Relaxed structures: Pmn21 Cu2MgSiS4(010) on Pnma Ca2Si(001)

3 cells of Cu2MgSiS4(010) on 4 of Ca2Si(001), with [100] along [100]; the film is strained by +4.2% and +1.1% in the plane and −2.1% along its normal. The learned potential PET-MAD placed the film on the substrate, for up to three pairs of terminations. DFT then relaxed up to 6 Å on each side of the interface, with the rest of the substrate held and the rest of the film rigid, and the same atoms of each slab alone.

The strained slab of Pmn21 Cu2MgSiS4(010) alone (36 Cu, 18 Mg, 72 S and 18 Si atoms), relaxed in r2SCAN+rVV10:
144
Lattice="0 7.5898 0 -19.2359 0 0 0 0 30.24" pbc="T T F"
S -15.534 0.617 6.761
S -9.122 0.617 6.761
S -2.71 0.617 6.761
S -15.535 4.091 6.761
S -9.123 4.091 6.761
S -2.711 4.091 6.761
Cu -17.685 0.531 7.348
Cu -11.273 0.531 7.348
Cu -4.861 0.531 7.348
Cu -17.685 4.177 7.348
Cu -11.273 4.177 7.348
Cu -4.861 4.177 7.348
S -18.982 2.354 7.566
S -12.569 2.354 7.566
S -6.157 2.354 7.566
Si -14.777 2.354 7.744
Si -8.366 2.354 7.744
Si -1.954 2.354 7.744
S -18.64 6.149 7.926
Mg -14.767 6.149 7.9
S -12.228 6.149 7.926
Mg -8.355 6.149 7.9
S -5.816 6.149 7.926
Mg -1.944 6.149 7.9
Mg -17.897 2.354 9.823
S -15.381 2.354 9.812
Mg -11.485 2.354 9.823
S -8.969 2.354 9.812
Mg -5.073 2.354 9.823
S -2.557 2.354 9.812
Si -17.959 6.149 9.978
Si -11.547 6.149 9.978
Si -5.135 6.149 9.978
S -15.803 6.149 10.129
S -9.391 6.149 10.129
S -2.979 6.149 10.129
S -18.78 0.296 10.946
S -12.368 0.296 10.946
S -5.956 0.296 10.946
Cu -14.684 0.444 10.897
Cu -8.272 0.444 10.897
Cu -1.86 0.444 10.897
Cu -14.682 4.264 10.896
Cu -8.271 4.264 10.896
Cu -1.858 4.264 10.896
S -18.779 4.412 10.947
S -12.367 4.412 10.947
S -5.955 4.412 10.947
S -15.579 0.62 13.037
S -9.167 0.62 13.037
S -2.755 0.62 13.037
S -15.577 4.084 13.035
S -9.165 4.084 13.035
S -2.753 4.084 13.035
Cu -17.919 0.461 13.094
Cu -11.508 0.461 13.094
Cu -5.096 0.461 13.094
Cu -17.912 4.241 13.096
Cu -11.5 4.241 13.096
Cu -5.088 4.241 13.096
S -18.997 2.353 13.886
S -12.585 2.353 13.886
S -6.173 2.353 13.886
Si -14.749 2.351 14.013
Si -8.337 2.351 14.013
Si -1.925 2.351 14.013
Mg -14.73 6.146 14.15
Mg -8.318 6.146 14.15
Mg -1.906 6.146 14.15
S -18.631 6.145 14.194
S -12.219 6.145 14.194
S -5.807 6.145 14.194
S -15.424 2.353 16.044
S -9.012 2.353 16.044
S -2.6 2.353 16.044
Mg -17.934 2.352 16.093
Mg -11.522 2.352 16.093
Mg -5.11 2.352 16.093
Si -17.959 6.148 16.226
Si -11.547 6.148 16.226
Si -5.135 6.148 16.226
S -15.796 6.147 16.356
S -9.383 6.147 16.356
S -2.971 6.147 16.356
Cu -14.71 0.449 17.145
Cu -8.298 0.449 17.145
Cu -1.886 0.449 17.145
Cu -14.708 4.258 17.145
Cu -8.296 4.258 17.145
Cu -1.884 4.258 17.145
S -18.788 0.29 17.203
S -12.376 0.29 17.203
S -5.964 0.29 17.203
S -18.785 4.415 17.205
S -12.373 4.415 17.205
S -5.961 4.415 17.205
Cu -17.896 0.459 19.344
Cu -11.484 0.459 19.344
Cu -5.072 0.459 19.344
S -15.578 0.619 19.288
S -9.166 0.619 19.288
S -2.754 0.619 19.288
S -15.578 4.095 19.287
S -9.166 4.095 19.287
S -2.754 4.095 19.287
Cu -17.893 4.251 19.348
Cu -11.481 4.251 19.348
Cu -5.069 4.251 19.348
S -19.005 2.355 20.091
S -12.593 2.355 20.091
S -6.181 2.355 20.091
Si -14.746 2.357 20.253
Si -8.334 2.357 20.253
Si -1.922 2.357 20.253
S -18.596 6.151 20.423
Mg -14.7 6.151 20.414
S -12.184 6.151 20.423
Mg -8.289 6.151 20.414
S -5.772 6.151 20.423
Mg -1.877 6.151 20.414
Mg -17.968 2.357 22.331
S -15.426 2.356 22.299
Mg -11.556 2.357 22.331
S -9.014 2.356 22.299
Mg -5.144 2.357 22.331
S -2.602 2.356 22.299
Si -17.971 6.152 22.494
Si -11.559 6.152 22.494
Si -5.147 6.152 22.494
S -15.777 6.15 22.683
S -9.365 6.15 22.683
S -2.953 6.15 22.683
Cu -14.465 0.383 22.857
Cu -8.053 0.383 22.857
Cu -1.641 0.383 22.857
Cu -14.463 4.326 22.861
Cu -8.051 4.326 22.861
Cu -1.639 4.326 22.861
S -18.738 0.297 23.469
S -12.326 0.297 23.469
S -5.914 0.297 23.469
S -18.737 4.417 23.47
S -12.325 4.417 23.47
S -5.913 4.417 23.47
